Relaxed structures from a DFT study of interstitial C at the coincidence interface of Si-terminated CoSi2(111) with bcc Ta(110)

They can include metastable forms and reference structures, such as a clean host or a free molecule. Learned potentials proposed many of the starting structures, and made any amorphous part.

A slab (CCo40Si80Ta64), relaxed in r2SCAN with the first 46 atoms held:
185
Lattice="-7.5171 6.51 0 -11.2757 -6.51 0 0 0 32.52" pbc="T T F"
Ta -9.664 -2.753 13.342
Ta -4.026 0.502 13.342
Ta -9.884 -5.532 13.446
Ta -7.089 -3.872 13.446
Ta -4.246 -2.277 13.446
Ta -1.451 -0.617 13.446
Ta -12.078 1.443 13.362
Ta -6.44 4.698 13.362
Ta -12.563 -4.245 13.474
Ta -12.2 -1.425 13.501
Ta -6.924 -0.99 13.474
Ta -14.822 -0.315 13.495
Ta -9.559 0.113 13.534
Ta -6.562 1.83 13.501
Ta -9.183 2.94 13.495
Ta -3.922 3.368 13.534
Si -11.538 -5.493 15.456
Si -13.61 -2.161 15.462
Si -5.9 -2.238 15.456
Si -7.972 1.094 15.462
Si -15.421 1.192 15.481
Si -9.783 4.447 15.481
Si -9.727 -1.806 15.61
Si -11.273 0.977 15.641
Si -4.089 1.449 15.61
Si -5.635 4.232 15.641
Co -11.519 -3.186 15.871
Co -13.409 0.112 15.93
Co -5.881 0.069 15.871
Co -7.771 3.367 15.93
Co -7.893 -3.146 15.977
Co -2.255 0.109 15.977
Co -17.198 -0.037 16.06
Co -11.56 3.218 16.06
Co -9.548 0.086 16.647
Co -3.91 3.341 16.647
Si -13.279 -4.304 16.847
Si -7.641 -1.049 16.847
Si -9.732 -4.263 16.88
Si -4.094 -1.008 16.88
Si -13.495 2.228 16.899
Si -7.856 5.483 16.899
Si -11.634 -1.023 17.003
Si -15.302 -0.924 17.036
Si -5.996 2.232 17.003
Si -9.663 2.331 17.036
Ta -11.328 -6.34 6.5
Ta -8.504 -4.713 6.5
Ta -11.089 -3.485 6.502
Ta -5.691 -3.085 6.5
Ta -13.674 -2.271 6.511
Ta -8.273 -1.862 6.5
Ta -2.866 -1.458 6.5
Ta -16.259 -1.053 6.504
Ta -10.856 -0.642 6.51
Ta -5.451 -0.23 6.502
Ta -13.435 0.574 6.503
Ta -8.036 0.984 6.511
Ta -2.635 1.393 6.5
Ta -10.621 2.201 6.503
Ta -5.218 2.613 6.51
Ta -7.797 3.829 6.503
Ta -9.916 -5.527 8.751
Ta -12.503 -4.304 8.758
Ta -7.096 -3.9 8.752
Ta -15.085 -3.084 8.772
Ta -9.684 -2.675 8.755
Ta -4.278 -2.272 8.751
Ta -12.268 -1.459 8.771
Ta -6.865 -1.049 8.758
Ta -1.458 -0.645 8.752
Ta -14.851 -0.242 8.763
Ta -9.447 0.171 8.772
Ta -4.046 0.581 8.755
Ta -12.029 1.385 8.759
Ta -6.63 1.796 8.771
Ta -9.213 3.013 8.763
Ta -6.391 4.64 8.759
Ta -11.319 -6.34 11.081
Ta -8.505 -4.711 11.08
Ta -11.114 -3.496 11.081
Ta -5.681 -3.085 11.081
Ta -13.685 -2.274 11.135
Ta -8.262 -1.864 11.09
Ta -2.867 -1.456 11.08
Ta -16.25 -1.046 11.1
Ta -10.862 -0.646 11.106
Ta -5.477 -0.241 11.081
Ta -13.452 0.56 11.088
Ta -8.047 0.981 11.135
Ta -2.625 1.391 11.09
Ta -10.612 2.209 11.1
Ta -5.225 2.608 11.105
Ta -7.814 3.815 11.088
Si -11.635 -3.127 18.396
Si -7.907 -3.13 18.38
Si -17.288 0.115 18.428
Si -13.53 0.138 18.441
Si -5.999 0.128 18.391
Si -2.269 0.125 18.379
Si -11.649 3.365 18.43
Si -7.89 3.395 18.441
Si -9.886 0.179 18.777
Si -4.251 3.436 18.774
Co -13.567 -4.174 19.083
Co -9.792 -4.212 19.146
Co -4.156 -0.958 19.141
Co -7.931 -0.917 19.088
Co -13.563 2.31 19.163
Co -7.921 5.57 19.162
Co -11.728 -0.99 19.261
Co -15.421 -0.889 19.301
Co -6.094 2.265 19.26
Co -9.777 2.361 19.304
Si -11.687 -5.279 19.941
Si -6.049 -2.029 19.931
Si -9.792 -2.066 19.985
Si -11.719 1.245 20.026
Si -4.149 1.189 19.973
Si -15.437 1.269 20.008
Si -9.793 4.527 19.986
Si -6.08 4.503 20.032
Si -13.569 -2.04 20.063
Si -7.923 1.212 20.08
Si -13.549 -4.194 21.472
Si -9.801 -4.193 21.487
Si -7.923 -0.964 21.471
Si -4.16 -0.942 21.481
Si -13.571 2.301 21.507
Si -7.926 5.573 21.507
Si -11.716 -0.969 21.569
Si -15.452 -0.92 21.596
Si -9.795 2.293 21.599
Si -6.051 2.301 21.558
Co -11.681 -5.271 22.23
Co -6.05 -2.042 22.218
Co -13.597 -2.055 22.343
Co -9.797 -2.032 22.272
Co -11.701 1.208 22.299
Co -4.136 1.24 22.253
Co -15.451 1.266 22.309
Co -9.804 4.488 22.275
Co -6.056 4.475 22.311
Co -7.915 1.178 22.371
Si -6.006 0.121 23.009
Si -11.686 3.386 23.05
Si -11.693 -3.117 23.073
Si -7.929 -3.082 23.093
Si -13.59 0.138 23.093
Si -9.829 0.122 23.09
Si -17.331 0.16 23.068
Si -2.267 0.152 23.053
Si -7.926 3.388 23.066
Si -4.197 3.381 23.13
Si -6.016 -2.069 24.516
Si -11.667 -5.262 24.555
Si -13.642 -2.052 24.643
Si -9.857 -2.034 24.566
Si -11.726 1.202 24.599
Si -4.115 1.216 24.55
Si -15.457 1.314 24.618
Si -9.781 4.474 24.562
Si -6.061 4.535 24.596
Si -7.963 1.225 24.658
Co -5.854 0.015 25.285
Co -2.243 0.16 25.349
Co -11.689 3.37 25.347
Co -7.924 3.408 25.344
Co -11.721 -3.108 25.365
Co -7.912 -2.97 25.418
Co -13.631 0.147 25.378
Co -9.851 0.119 25.37
Co -17.309 0.193 25.358
Co -4.278 3.321 25.458
Si -13.585 -4.202 26.041
Si -9.809 -4.145 26.031
Si -15.484 -0.971 26.043
Si -4.019 -1.014 25.976
Si -11.749 -0.942 26.023
Si -13.575 2.319 26.027
Si -9.827 2.319 25.987
Si -7.904 5.582 26.008
Si -8 -0.83 26.297
Si -6.164 2.296 26.275
C -6.862 0.608 26.627

A slab (CCo40Si80Ta64), relaxed in r2SCAN with the first 46 atoms held:
185
Lattice="-7.5171 6.51 0 -11.2757 -6.51 0 0 0 32.52" pbc="T T F"
Ta -9.664 -2.753 13.342
Ta -4.026 0.502 13.342
Ta -9.884 -5.532 13.446
Ta -7.089 -3.872 13.446
Ta -4.246 -2.277 13.446
Ta -1.451 -0.617 13.446
Ta -12.078 1.443 13.362
Ta -6.44 4.698 13.362
Ta -12.563 -4.245 13.474
Ta -12.2 -1.425 13.501
Ta -6.924 -0.99 13.474
Ta -14.822 -0.315 13.495
Ta -9.559 0.113 13.534
Ta -6.562 1.83 13.501
Ta -9.183 2.94 13.495
Ta -3.922 3.368 13.534
Si -11.538 -5.493 15.456
Si -13.61 -2.161 15.462
Si -5.9 -2.238 15.456
Si -7.972 1.094 15.462
Si -15.421 1.192 15.481
Si -9.783 4.447 15.481
Si -9.727 -1.806 15.61
Si -11.273 0.977 15.641
Si -4.089 1.449 15.61
Si -5.635 4.232 15.641
Co -11.519 -3.186 15.871
Co -13.409 0.112 15.93
Co -5.881 0.069 15.871
Co -7.771 3.367 15.93
Co -7.893 -3.146 15.977
Co -2.255 0.109 15.977
Co -17.198 -0.037 16.06
Co -11.56 3.218 16.06
Co -9.548 0.086 16.647
Co -3.91 3.341 16.647
Si -13.279 -4.304 16.847
Si -7.641 -1.049 16.847
Si -9.732 -4.263 16.88
Si -4.094 -1.008 16.88
Si -13.495 2.228 16.899
Si -7.856 5.483 16.899
Si -11.634 -1.023 17.003
Si -15.302 -0.924 17.036
Si -5.996 2.232 17.003
Si -9.663 2.331 17.036
Ta -11.328 -6.34 6.5
Ta -8.504 -4.714 6.5
Ta -11.089 -3.485 6.502
Ta -5.69 -3.086 6.5
Ta -13.674 -2.271 6.511
Ta -8.273 -1.863 6.5
Ta -2.866 -1.458 6.5
Ta -16.259 -1.054 6.503
Ta -10.856 -0.642 6.509
Ta -5.45 -0.23 6.502
Ta -13.435 0.574 6.503
Ta -8.036 0.984 6.511
Ta -2.635 1.392 6.5
Ta -10.621 2.201 6.504
Ta -5.218 2.613 6.509
Ta -7.797 3.829 6.503
Ta -9.916 -5.527 8.751
Ta -12.503 -4.304 8.758
Ta -7.096 -3.9 8.752
Ta -15.084 -3.085 8.772
Ta -9.684 -2.675 8.755
Ta -4.278 -2.272 8.751
Ta -12.268 -1.459 8.771
Ta -6.865 -1.05 8.758
Ta -1.458 -0.645 8.753
Ta -14.851 -0.242 8.763
Ta -9.446 0.17 8.772
Ta -4.046 0.58 8.755
Ta -12.029 1.385 8.759
Ta -6.63 1.796 8.771
Ta -9.213 3.013 8.763
Ta -6.391 4.64 8.759
Ta -11.318 -6.34 11.081
Ta -8.505 -4.711 11.08
Ta -11.114 -3.497 11.081
Ta -5.68 -3.085 11.081
Ta -13.685 -2.275 11.135
Ta -8.262 -1.864 11.09
Ta -2.867 -1.456 11.08
Ta -16.25 -1.046 11.1
Ta -10.862 -0.647 11.106
Ta -5.476 -0.242 11.08
Ta -13.451 0.56 11.088
Ta -8.047 0.98 11.135
Ta -2.624 1.391 11.089
Ta -10.612 2.209 11.1
Ta -5.225 2.608 11.105
Ta -7.814 3.815 11.087
Si -11.623 -3.13 18.392
Si -7.898 -3.135 18.381
Si -17.28 0.116 18.427
Si -13.519 0.14 18.439
Si -5.998 0.129 18.401
Si -2.265 0.126 18.379
Si -11.646 3.369 18.428
Si -7.885 3.397 18.44
Si -9.873 0.18 18.777
Si -4.235 3.442 18.777
Co -13.556 -4.176 19.087
Co -4.151 -0.955 19.142
Co -7.926 -0.929 19.096
Co -9.779 -4.212 19.152
Co -13.552 2.313 19.168
Co -7.917 5.57 19.16
Co -11.714 -0.989 19.259
Co -15.406 -0.885 19.303
Co -6.079 2.275 19.259
Co -9.774 2.365 19.294
Si -11.676 -5.281 19.938
Si -6.041 -2.026 19.945
Si -9.784 -2.068 20.005
Si -11.707 1.248 20.031
Si -7.915 1.214 20.043
Si -4.144 1.194 19.977
Si -15.421 1.272 20.018
Si -9.793 4.529 19.986
Si -6.071 4.509 20.033
Si -13.551 -2.04 20.05
Si -13.546 -4.201 21.474
Si -9.774 -4.216 21.492
Si -7.917 -0.943 21.492
Si -4.155 -0.933 21.482
Si -13.548 2.32 21.512
Si -7.926 5.565 21.501
Si -11.687 -0.953 21.558
Si -15.437 -0.926 21.592
Si -9.8 2.32 21.586
Si -6.053 2.325 21.567
Co -11.667 -5.294 22.224
Co -6.036 -2.013 22.235
Co -13.57 -2.038 22.32
Co -9.789 -2.043 22.304
Co -15.41 1.241 22.324
Co -11.683 1.217 22.31
Co -7.924 1.22 22.313
Co -4.149 1.239 22.259
Co -9.805 4.501 22.275
Co -6.05 4.508 22.314
Si -11.672 -3.131 23.001
Si -7.893 -3.101 23.066
Si -13.534 0.129 23.122
Si -9.797 0.137 23.08
Si -6.037 0.145 23.055
Si -17.308 0.178 23.097
Si -2.284 0.15 23.053
Si -11.685 3.412 23.061
Si -7.924 3.411 23.08
Si -4.187 3.402 23.095
Si -11.7 -5.314 24.531
Si -13.622 -2.026 24.604
Si -9.764 -2.017 24.607
Si -6.022 -2.027 24.559
Si -15.331 1.203 24.616
Si -4.192 1.235 24.555
Si -11.657 1.263 24.593
Si -7.922 1.258 24.605
Si -9.796 4.488 24.576
Si -6.054 4.579 24.617
Co -11.861 -3.219 25.282
Co -7.89 -3.127 25.343
Co -6.045 0.146 25.343
Co -2.289 0.132 25.347
Co -13.455 0.08 25.449
Co -9.796 0.153 25.358
Co -17.305 0.296 25.42
Co -11.663 3.416 25.355
Co -7.905 3.447 25.369
Co -4.228 3.437 25.392
Si -13.717 -4.26 25.994
Si -7.894 -0.938 25.992
Si -4.179 -0.922 26.013
Si -13.522 2.312 26.028
Si -9.773 2.332 26.018
Si -6.065 2.299 26.027
Si -7.911 5.616 26.026
Si -15.454 -0.908 26.052
Si -9.739 -4.067 26.27
Si -11.561 -0.957 26.264
C -10.906 -2.662 26.664

A slab (CCo40Si80Ta64), relaxed in r2SCAN with the first 46 atoms held:
185
Lattice="-7.5171 6.51 0 -11.2757 -6.51 0 0 0 32.52" pbc="T T F"
Ta -9.664 -2.753 13.342
Ta -4.026 0.502 13.342
Ta -9.884 -5.532 13.446
Ta -7.089 -3.872 13.446
Ta -4.246 -2.277 13.446
Ta -1.451 -0.617 13.446
Ta -12.078 1.443 13.362
Ta -6.44 4.698 13.362
Ta -12.563 -4.245 13.474
Ta -12.2 -1.425 13.501
Ta -6.924 -0.99 13.474
Ta -14.822 -0.315 13.495
Ta -9.559 0.113 13.534
Ta -6.562 1.83 13.501
Ta -9.183 2.94 13.495
Ta -3.922 3.368 13.534
Si -11.538 -5.493 15.456
Si -13.61 -2.161 15.462
Si -5.9 -2.238 15.456
Si -7.972 1.094 15.462
Si -15.421 1.192 15.481
Si -9.783 4.447 15.481
Si -9.727 -1.806 15.61
Si -11.273 0.977 15.641
Si -4.089 1.449 15.61
Si -5.635 4.232 15.641
Co -11.519 -3.186 15.871
Co -13.409 0.112 15.93
Co -5.881 0.069 15.871
Co -7.771 3.367 15.93
Co -7.893 -3.146 15.977
Co -2.255 0.109 15.977
Co -17.198 -0.037 16.06
Co -11.56 3.218 16.06
Co -9.548 0.086 16.647
Co -3.91 3.341 16.647
Si -13.279 -4.304 16.847
Si -7.641 -1.049 16.847
Si -9.732 -4.263 16.88
Si -4.094 -1.008 16.88
Si -13.495 2.228 16.899
Si -7.856 5.483 16.899
Si -11.634 -1.023 17.003
Si -15.302 -0.924 17.036
Si -5.996 2.232 17.003
Si -9.663 2.331 17.036
Ta -11.328 -6.34 6.5
Ta -8.504 -4.713 6.5
Ta -11.089 -3.485 6.502
Ta -5.69 -3.085 6.5
Ta -13.674 -2.271 6.51
Ta -8.273 -1.862 6.5
Ta -2.866 -1.458 6.5
Ta -16.259 -1.053 6.504
Ta -10.856 -0.642 6.51
Ta -5.451 -0.23 6.502
Ta -13.435 0.574 6.503
Ta -8.036 0.984 6.511
Ta -2.635 1.393 6.5
Ta -10.621 2.201 6.504
Ta -5.218 2.613 6.509
Ta -7.797 3.829 6.503
Ta -9.916 -5.527 8.751
Ta -12.503 -4.304 8.758
Ta -7.096 -3.9 8.753
Ta -15.085 -3.084 8.772
Ta -9.684 -2.675 8.755
Ta -4.278 -2.272 8.751
Ta -12.268 -1.459 8.771
Ta -6.865 -1.049 8.758
Ta -1.458 -0.645 8.752
Ta -14.851 -0.242 8.763
Ta -9.447 0.171 8.773
Ta -4.047 0.58 8.755
Ta -12.029 1.385 8.759
Ta -6.63 1.796 8.771
Ta -9.213 3.013 8.763
Ta -6.391 4.64 8.759
Ta -11.319 -6.34 11.081
Ta -8.505 -4.711 11.08
Ta -11.114 -3.496 11.081
Ta -5.681 -3.085 11.082
Ta -13.685 -2.275 11.135
Ta -8.262 -1.864 11.09
Ta -2.867 -1.456 11.08
Ta -16.25 -1.046 11.1
Ta -10.863 -0.646 11.106
Ta -5.477 -0.241 11.081
Ta -13.452 0.56 11.088
Ta -8.047 0.981 11.136
Ta -2.624 1.391 11.09
Ta -10.612 2.209 11.1
Ta -5.224 2.609 11.105
Ta -7.814 3.815 11.088
Si -11.636 -3.126 18.397
Si -7.905 -3.132 18.38
Si -17.291 0.12 18.427
Si -13.529 0.146 18.444
Si -6.001 0.126 18.4
Si -2.275 0.122 18.38
Si -11.65 3.366 18.432
Si -7.889 3.395 18.44
Si -9.882 0.184 18.778
Si -4.25 3.442 18.774
Co -13.571 -4.175 19.079
Co -9.792 -4.209 19.148
Co -4.159 -0.961 19.149
Co -7.934 -0.924 19.084
Co -13.559 2.316 19.174
Co -7.925 5.57 19.157
Co -11.722 -0.983 19.256
Co -15.422 -0.879 19.296
Co -6.089 2.269 19.262
Co -9.775 2.363 19.302
Si -11.689 -5.281 19.932
Si -9.791 -2.063 19.996
Si -13.565 -2.037 20.033
Si -6.051 -2.024 19.965
Si -11.715 1.25 20.039
Si -4.153 1.189 19.985
Si -15.434 1.276 20.021
Si -9.795 4.527 19.99
Si -6.081 4.508 20.026
Si -7.919 1.207 20.07
Si -13.566 -4.195 21.467
Si -9.807 -4.189 21.489
Si -7.922 -0.955 21.469
Si -4.157 -0.944 21.493
Si -13.56 2.32 21.522
Si -7.929 5.567 21.501
Si -11.702 -0.953 21.556
Si -15.464 -0.902 21.591
Si -9.789 2.296 21.597
Si -6.055 2.294 21.568
Co -11.693 -5.278 22.217
Co -13.593 -2.03 22.294
Co -9.799 -2.018 22.291
Co -6.058 -2.009 22.266
Co -11.684 1.212 22.32
Co -4.146 1.228 22.27
Co -15.451 1.281 22.324
Co -9.796 4.479 22.279
Co -6.066 4.478 22.302
Co -7.919 1.173 22.352
Si -11.731 -3.133 23.021
Si -11.684 3.4 23.049
Si -7.928 -3.078 23.102
Si -9.81 0.135 23.122
Si -6.01 0.146 23.106
Si -2.276 0.138 23.055
Si -17.338 0.162 23.06
Si -13.585 0.152 23.084
Si -7.923 3.369 23.089
Si -4.183 3.397 23.087
Si -11.685 -5.281 24.529
Si -9.93 -2.111 24.531
Si -13.593 -2.007 24.576
Si -5.993 -2.005 24.551
Si -11.685 1.208 24.619
Si -7.871 1.184 24.636
Si -15.468 1.316 24.638
Si -4.086 1.259 24.568
Si -9.771 4.473 24.576
Si -6.055 4.495 24.597
Co -11.742 -3.126 25.318
Co -17.331 0.157 25.347
Co -11.676 3.399 25.326
Co -2.232 0.138 25.355
Co -13.607 0.179 25.366
Co -5.897 0.199 25.411
Co -7.921 3.352 25.383
Co -4.161 3.426 25.388
Co -7.966 -2.964 25.47
Co -9.82 0.081 25.464
C -8.831 -1.341 25.864
Si -13.582 -4.205 26.048
Si -9.884 -4.219 26.021
Si -11.801 -0.975 26.038
Si -4.056 -0.972 25.993
Si -15.466 -0.926 26.029
Si -9.828 2.308 25.981
Si -13.563 2.351 25.999
Si -6.005 2.363 26.005
Si -7.904 5.541 26.025
Si -7.2 -1.073 26.576

A slab (CCo40Si80Ta64), relaxed in r2SCAN with the first 46 atoms held:
185
Lattice="-7.5171 6.51 0 -11.2757 -6.51 0 0 0 32.52" pbc="T T F"
Ta -9.664 -2.753 13.342
Ta -4.026 0.502 13.342
Ta -9.884 -5.532 13.446
Ta -7.089 -3.872 13.446
Ta -4.246 -2.277 13.446
Ta -1.451 -0.617 13.446
Ta -12.078 1.443 13.362
Ta -6.44 4.698 13.362
Ta -12.563 -4.245 13.474
Ta -12.2 -1.425 13.501
Ta -6.924 -0.99 13.474
Ta -14.822 -0.315 13.495
Ta -9.559 0.113 13.534
Ta -6.562 1.83 13.501
Ta -9.183 2.94 13.495
Ta -3.922 3.368 13.534
Si -11.538 -5.493 15.456
Si -13.61 -2.161 15.462
Si -5.9 -2.238 15.456
Si -7.972 1.094 15.462
Si -15.421 1.192 15.481
Si -9.783 4.447 15.481
Si -9.727 -1.806 15.61
Si -11.273 0.977 15.641
Si -4.089 1.449 15.61
Si -5.635 4.232 15.641
Co -11.519 -3.186 15.871
Co -13.409 0.112 15.93
Co -5.881 0.069 15.871
Co -7.771 3.367 15.93
Co -7.893 -3.146 15.977
Co -2.255 0.109 15.977
Co -17.198 -0.037 16.06
Co -11.56 3.218 16.06
Co -9.548 0.086 16.647
Co -3.91 3.341 16.647
Si -13.279 -4.304 16.847
Si -7.641 -1.049 16.847
Si -9.732 -4.263 16.88
Si -4.094 -1.008 16.88
Si -13.495 2.228 16.899
Si -7.856 5.483 16.899
Si -11.634 -1.023 17.003
Si -15.302 -0.924 17.036
Si -5.996 2.232 17.003
Si -9.663 2.331 17.036
Ta -11.328 -6.34 6.5
Ta -8.504 -4.713 6.501
Ta -11.089 -3.485 6.503
Ta -5.69 -3.086 6.5
Ta -13.674 -2.271 6.511
Ta -8.273 -1.863 6.5
Ta -2.866 -1.458 6.5
Ta -16.259 -1.054 6.504
Ta -10.856 -0.642 6.51
Ta -5.45 -0.23 6.502
Ta -13.435 0.573 6.503
Ta -8.036 0.984 6.511
Ta -2.635 1.392 6.5
Ta -10.621 2.201 6.504
Ta -5.218 2.613 6.509
Ta -7.797 3.829 6.503
Ta -9.916 -5.527 8.751
Ta -12.503 -4.304 8.758
Ta -7.096 -3.9 8.753
Ta -15.085 -3.085 8.772
Ta -9.684 -2.675 8.755
Ta -4.278 -2.272 8.751
Ta -12.267 -1.459 8.771
Ta -6.865 -1.05 8.758
Ta -1.458 -0.645 8.752
Ta -14.851 -0.242 8.763
Ta -9.446 0.17 8.772
Ta -4.046 0.58 8.755
Ta -12.029 1.385 8.759
Ta -6.63 1.796 8.771
Ta -9.213 3.013 8.763
Ta -6.391 4.64 8.759
Ta -11.319 -6.34 11.081
Ta -8.505 -4.711 11.08
Ta -11.114 -3.497 11.081
Ta -5.68 -3.085 11.082
Ta -13.685 -2.274 11.136
Ta -8.262 -1.864 11.09
Ta -2.867 -1.456 11.08
Ta -16.25 -1.046 11.1
Ta -10.862 -0.647 11.106
Ta -5.476 -0.242 11.081
Ta -13.452 0.559 11.088
Ta -8.047 0.981 11.135
Ta -2.624 1.391 11.09
Ta -10.612 2.209 11.1
Ta -5.225 2.608 11.105
Ta -7.814 3.815 11.088
Si -11.626 -3.131 18.392
Si -7.908 -3.135 18.378
Si -17.278 0.116 18.431
Si -13.525 0.139 18.442
Si -5.998 0.127 18.398
Si -2.264 0.125 18.384
Si -11.656 3.367 18.428
Si -7.884 3.4 18.439
Si -9.883 0.177 18.777
Si -4.225 3.443 18.78
Co -13.55 -4.178 19.096
Co -9.787 -4.212 19.148
Co -4.157 -0.96 19.144
Co -7.931 -0.925 19.085
Co -13.566 2.311 19.166
Co -7.914 5.573 19.168
Co -11.722 -0.991 19.261
Co -15.406 -0.887 19.31
Co -6.074 2.274 19.252
Co -9.777 2.365 19.287
Si -11.672 -5.283 19.972
Si -9.787 -2.067 20.003
Si -6.051 -2.028 19.952
Si -7.915 1.215 20.028
Si -4.14 1.189 19.976
Si -15.434 1.268 20.025
Si -11.718 1.25 20.022
Si -9.794 4.529 19.982
Si -6.069 4.505 20.033
Si -13.551 -2.044 20.082
Si -13.538 -4.207 21.489
Si -9.792 -4.196 21.485
Si -7.918 -0.94 21.471
Si -4.171 -0.949 21.485
Si -13.583 2.311 21.515
Si -7.914 5.569 21.514
Si -11.681 -0.959 21.562
Si -15.417 -0.947 21.608
Si -9.811 2.32 21.573
Si -6.041 2.302 21.557
Co -11.66 -5.272 22.276
Co -9.774 -2.029 22.301
Co -6.065 -2.026 22.25
Co -15.457 1.24 22.329
Co -11.71 1.224 22.292
Co -7.922 1.216 22.289
Co -4.143 1.224 22.254
Co -9.806 4.495 22.265
Co -6.034 4.47 22.311
Co -13.534 -2.061 22.364
Si -11.647 -3.122 23.11
Si -7.915 -3.112 23.099
Si -17.323 0.126 23.107
Si -13.573 0.134 23.106
Si -6.034 0.14 23.054
Si -2.283 0.141 23.05
Si -9.808 0.186 23.053
Si -11.7 3.409 23.05
Si -7.93 3.396 23.067
Si -4.146 3.376 23.105
Si -9.813 -1.887 24.544
Si -11.688 -5.345 24.557
Si -6.063 -2.021 24.572
Si -15.484 1.191 24.623
Si -11.694 1.245 24.585
Si -7.916 1.226 24.57
Si -4.158 1.202 24.551
Si -6.027 4.391 24.599
Si -9.812 4.46 24.562
Si -13.485 -2.076 24.666
Co -6.031 0.142 25.343
Co -2.289 0.122 25.339
Co -11.695 3.413 25.335
Co -7.958 -3.09 25.436
Co -17.334 -0.011 25.409
Co -13.592 0.144 25.393
Co -9.804 0.19 25.353
Co -4.122 3.34 25.399
Co -7.928 3.362 25.364
Co -11.533 -3.155 25.481
C -9.681 -3.251 25.852
Si -13.517 -4.244 26.035
Si -15.412 -1.026 26.001
Si -4.168 -0.951 26.009
Si -11.684 -0.87 26.038
Si -7.908 -0.851 26.048
Si -13.545 2.338 25.982
Si -9.829 2.345 26.028
Si -6.038 2.287 26.043
Si -8.001 5.491 26.001
Si -10.311 -4.766 26.605
